Relaxed surfaces of YZr3N4 (Cmmm)

Miller indices refer to the conventional cell with roughly a = 9.3 Å, b = 6.6 Å, c = 3.3 Å. A slab's termination, or an adsorbate's site, needn't be the most stable one. Unless it was free, the lattice is the bulk crystal's, which may come from another functional.

A (021) slab (16 N, 4 Y and 12 Zr atoms), relaxed in r2SCAN:
32
Lattice="6.5785 0 0 -0.0012 6.5785 0 0 0 22.387" pbc="T T F"
Y 3.297 3.298 7.648
N 1.604 1.605 7.657
N 4.99 4.991 7.699
Zr 0.015 0.015 7.829
N 4.987 1.616 7.751
N 1.615 4.987 7.751
Zr 6.577 3.317 7.87
Zr 3.316 6.578 7.87
N 6.561 6.563 9.896
N 3.341 3.341 9.953
N 6.566 3.335 9.959
N 3.334 6.567 9.959
Y 1.673 1.673 10.078
Zr 4.924 1.69 10.117
Zr 1.689 4.924 10.117
Zr 4.937 4.938 10.067
Y 0.009 0.009 12.309
Zr 3.322 3.323 12.32
Zr 6.57 3.336 12.27
Zr 3.335 6.57 12.27
N 4.925 1.694 12.428
N 1.693 4.926 12.428
N 4.918 4.919 12.434
N 1.697 1.698 12.491
Zr 4.943 1.683 14.517
Zr 1.682 4.943 14.517
N 3.273 0.066 14.636
Zr 1.666 1.667 14.558
N 0.065 3.273 14.636
N 0.077 0.077 14.73
N 3.269 3.269 14.688
Y 4.962 4.963 14.739

A (021) slab with H added as an adsorbate (1 H, 16 N, 4 Y and 12 Zr atoms), relaxed in r2SCAN with the first 16 atoms held:
33
Lattice="6.5785 0 0 -0.0012 6.5785 0 0 0 22.387" pbc="T T F"
N 1.604 1.605 6.407
Y 3.297 3.298 6.398
N 4.99 4.991 6.449
N 4.987 1.616 6.501
N 1.615 4.987 6.501
Zr 0.015 0.015 6.579
Zr 6.577 3.317 6.62
Zr 3.316 6.578 6.62
N 6.561 6.563 8.646
N 3.341 3.341 8.703
N 6.566 3.335 8.709
N 3.334 6.567 8.709
Y 1.673 1.673 8.828
Zr 4.937 4.938 8.817
Zr 4.924 1.69 8.867
Zr 1.689 4.924 8.867
Zr 0.001 3.359 11.043
Zr 3.324 6.561 11.047
Zr 3.316 3.335 11.076
Y 0.011 6.566 11.077
N 1.689 1.703 11.248
N 4.93 1.701 11.185
N 1.696 4.921 11.23
N 4.912 4.916 11.221
N 3.297 0.134 13.273
Zr 1.686 1.667 13.311
Zr 4.954 1.681 13.257
N 3.29 3.202 13.316
N 0.056 3.289 13.404
Zr 1.661 4.948 13.441
N 0.065 0.062 13.49
Y 4.876 4.965 13.625
H 2.701 4.983 15.168

A (021) slab with H added as an adsorbate (1 H, 16 N, 4 Y and 12 Zr atoms), relaxed in r2SCAN with the first 16 atoms held:
33
Lattice="6.5785 0 0 -0.0012 6.5785 0 0 0 22.387" pbc="T T F"
N 1.604 1.605 6.407
Y 3.297 3.298 6.398
N 4.99 4.991 6.449
N 4.987 1.616 6.501
N 1.615 4.987 6.501
Zr 0.015 0.015 6.579
Zr 6.577 3.317 6.62
Zr 3.316 6.578 6.62
N 6.561 6.563 8.646
N 3.341 3.341 8.703
N 6.566 3.335 8.709
N 3.334 6.567 8.709
Y 1.673 1.673 8.828
Zr 4.937 4.938 8.817
Zr 4.924 1.69 8.867
Zr 1.689 4.924 8.867
Zr 6.555 3.353 11.046
Zr 3.352 6.556 11.046
Zr 3.338 3.338 11.081
Y 6.575 6.576 11.08
N 4.925 1.699 11.205
N 1.698 4.925 11.205
N 4.915 4.916 11.159
N 1.699 1.699 11.253
N 3.277 0.076 13.346
Zr 1.666 1.667 13.319
Zr 4.944 1.694 13.296
N 0.075 3.277 13.346
Zr 1.694 4.945 13.296
N 0.089 0.089 13.449
N 3.265 3.265 13.361
Y 4.97 4.971 13.787
H 4.746 4.747 15.813

A (021) slab with OH added as an adsorbate (1 H, 16 N, 1 O, 4 Y and 12 Zr atoms), relaxed in r2SCAN with the first 16 atoms held:
34
Lattice="6.5785 0 0 -0.0012 6.5785 0 0 0 22.387" pbc="T T F"
N 1.604 1.605 6.407
Y 3.297 3.298 6.398
N 4.99 4.991 6.449
N 4.987 1.616 6.501
N 1.615 4.987 6.501
Zr 0.015 0.015 6.579
Zr 6.577 3.317 6.62
Zr 3.316 6.578 6.62
N 6.561 6.563 8.646
N 3.341 3.341 8.703
N 6.566 3.335 8.709
N 3.334 6.567 8.709
Y 1.673 1.673 8.828
Zr 4.937 4.938 8.817
Zr 4.924 1.69 8.867
Zr 1.689 4.924 8.867
Zr 0 3.363 11.047
Zr 3.332 6.558 11.037
Zr 3.324 3.339 11.071
Y 0.01 6.563 11.077
N 1.687 1.705 11.237
N 4.934 1.702 11.181
N 4.915 4.915 11.219
N 1.696 4.92 11.257
Zr 4.953 1.681 13.249
N 3.295 0.144 13.251
Zr 1.688 1.664 13.294
N 3.296 3.172 13.306
N 0.064 3.298 13.423
N 0.074 0.054 13.496
Zr 1.675 4.96 13.453
Y 4.862 4.972 13.669
O 2.935 5.04 15.263
H 2.864 4.235 15.787

A (021) slab with OH added as an adsorbate (1 H, 16 N, 1 O, 4 Y and 12 Zr atoms), relaxed in r2SCAN with the first 16 atoms held:
34
Lattice="6.5785 0 0 -0.0012 6.5785 0 0 0 22.387" pbc="T T F"
N 1.604 1.605 6.407
Y 3.297 3.298 6.398
N 4.99 4.991 6.449
N 4.987 1.616 6.501
N 1.615 4.987 6.501
Zr 0.015 0.015 6.579
Zr 6.577 3.317 6.62
Zr 3.316 6.578 6.62
N 6.561 6.563 8.646
N 3.341 3.341 8.703
N 6.566 3.335 8.709
N 3.334 6.567 8.709
Y 1.673 1.673 8.828
Zr 4.937 4.938 8.817
Zr 4.924 1.69 8.867
Zr 1.689 4.924 8.867
Zr 6.553 3.352 11.046
Zr 3.352 6.553 11.046
Zr 3.339 3.34 11.081
Y 6.572 6.573 11.079
N 1.699 1.698 11.249
N 4.924 1.698 11.197
N 1.697 4.923 11.197
N 4.913 4.915 11.161
N 3.274 0.076 13.347
Zr 1.666 1.665 13.311
Zr 4.946 1.693 13.282
N 0.077 3.272 13.343
Zr 1.691 4.944 13.281
N 0.095 0.095 13.442
N 3.267 3.268 13.372
Y 4.973 4.972 13.863
O 4.922 4.882 15.911
H 4.903 4.827 16.862
